Relaxed structures from a DFT study of a vacancy of O at the 180° domain wall on (010) in polar orthorhombic (Pca21) HfO2

They can include metastable forms and reference structures, such as a clean host or a free molecule. Learned potentials proposed many of the starting structures, and made any amorphous part.

The defect with the wall at one place (Hf56O111), relaxed in r2SCAN+rVV10:
167
Lattice="5.013 5.2835 0 -5.013 5.2835 0 0.0002 0.0002 35.412" pbc="T T T"
O -1.209 1.381 0.217
O -3.716 6.547 0.217
O 1.297 6.547 0.217
O -1.209 6.664 0.217
Hf 0.078 2.824 1.165
Hf -2.428 5.104 1.166
Hf 2.585 5.104 1.165
Hf 0.078 8.108 1.166
O -3.078 3.324 2.141
O 1.935 3.324 2.141
O -0.572 4.604 2.141
O -0.572 9.888 2.141
O -0.56 1.961 2.901
O -3.066 5.967 2.901
O 1.947 5.967 2.901
O -0.56 7.245 2.901
Hf 0.107 0.176 3.873
Hf 0.107 5.46 3.872
Hf -2.4 7.752 3.872
Hf 2.614 7.752 3.872
O -1.15 3.87 4.857
O -3.656 4.058 4.857
O 1.357 4.058 4.857
O -1.15 9.154 4.857
O -1.15 1.226 5.251
O -1.15 6.51 5.251
O -3.656 6.702 5.251
O 1.357 6.702 5.251
Hf 0.104 2.815 6.234
Hf -2.402 5.114 6.234
Hf 2.61 5.114 6.234
Hf 0.104 8.098 6.234
O -3.093 3.343 7.23
O 1.92 3.343 7.23
O -0.587 4.586 7.23
O -0.587 9.869 7.23
O -0.584 1.944 7.944
O -3.09 5.984 7.944
O 1.923 5.984 7.945
O -0.583 7.228 7.945
Hf 0.109 0.172 8.937
Hf 0.109 5.456 8.938
Hf -2.397 7.757 8.938
Hf 2.615 7.756 8.938
O -1.145 3.863 9.93
O -3.652 4.067 9.93
O 1.362 4.066 9.931
O -1.145 9.146 9.931
O -1.144 1.221 10.313
O -1.145 6.504 10.313
O -3.651 6.709 10.312
O 1.362 6.708 10.313
Hf 0.11 2.814 11.304
Hf -2.397 5.116 11.303
Hf 2.617 5.115 11.304
Hf 0.109 8.097 11.305
O -3.091 3.345 12.299
O 1.92 3.346 12.304
O -0.585 4.585 12.3
O -0.585 9.868 12.301
O -0.584 1.942 13.011
O -3.092 5.988 13.009
O 1.927 5.987 13.013
O -0.584 7.228 13.014
Hf 0.113 0.175 14.004
Hf 0.116 5.45 14.007
Hf -2.395 7.76 14.01
Hf 2.618 7.761 14.005
O -1.138 3.857 15
O -3.648 4.068 14.992
O 1.364 4.073 15.008
O -1.143 9.147 15.004
O -1.132 1.233 15.392
O -1.137 6.494 15.383
O -3.644 6.707 15.381
O 1.367 6.714 15.381
Hf 0.107 2.801 16.383
Hf -2.397 5.106 16.366
Hf 2.626 5.133 16.387
Hf 0.106 8.09 16.369
O -3.094 3.332 17.355
O 1.918 3.344 17.358
O -0.599 4.536 17.386
O -0.578 9.891 17.365
O -3.103 5.97 18.073
O 1.902 5.985 18.087
O -0.609 7.216 18.065
Hf 0.107 0.165 19.068
Hf 0.085 5.456 19.082
Hf -2.441 7.748 19.071
Hf 2.599 7.747 19.064
O -1.168 9.14 20.05
O -1.162 3.863 20.051
O -3.667 4.058 20.059
O 1.344 4.061 20.057
O -1.161 1.226 20.385
O -1.165 6.508 20.445
O -3.664 6.684 20.467
O 1.345 6.689 20.46
Hf 0.099 2.818 21.417
Hf -2.412 5.103 21.437
Hf 2.608 5.109 21.423
Hf 0.092 8.098 21.424
O -3.079 3.323 22.405
O 1.938 3.326 22.399
O -0.568 4.599 22.4
O -0.566 9.892 22.392
O -0.586 1.954 23.142
O -3.082 5.963 23.168
O 1.93 5.961 23.162
O -0.58 7.246 23.16
Hf 0.072 0.181 24.131
Hf 0.073 5.465 24.132
Hf -2.434 7.746 24.133
Hf 2.578 7.743 24.133
O 1.292 3.905 25.084
O -1.214 4.02 25.082
O 3.799 4.022 25.082
O 1.292 9.188 25.084
O -1.185 1.264 25.517
O -1.186 6.546 25.521
O -3.694 6.665 25.521
O 1.32 6.663 25.522
Hf 0.034 2.825 26.47
Hf -2.472 5.103 26.468
Hf 2.541 5.103 26.469
Hf 0.034 8.108 26.47
O -1.824 3.323 27.442
O -4.331 4.606 27.443
O 0.683 4.606 27.443
O -1.824 8.606 27.442
O 0.674 1.963 28.207
O -1.833 5.965 28.206
O 3.181 5.966 28.205
O 0.674 7.246 28.207
Hf 0.012 0.178 29.177
Hf 0.012 5.462 29.177
Hf -2.494 7.75 29.177
Hf 2.519 7.75 29.177
O 1.27 3.877 30.153
O -1.236 4.051 30.153
O 3.776 4.051 30.153
O 1.27 9.16 30.153
O -1.237 1.41 30.558
O -3.743 6.518 30.559
O 1.27 6.518 30.559
O -1.237 6.693 30.559
Hf 0.013 2.819 31.533
Hf -2.493 5.109 31.534
Hf 2.52 5.109 31.534
Hf 0.013 8.103 31.533
O -1.83 3.324 32.505
O -4.336 4.604 32.505
O 0.677 4.604 32.505
O -1.83 8.608 32.505
O 0.686 1.964 33.269
O -1.821 5.964 33.269
O 3.192 5.964 33.269
O 0.686 7.248 33.269
Hf 0.038 0.183 34.241
Hf 0.038 5.467 34.241
Hf -2.468 7.745 34.241
Hf 2.545 7.745 34.241
O -1.181 3.906 35.191
O -3.688 4.023 35.191
O 1.326 4.023 35.191
O -1.181 9.189 35.191
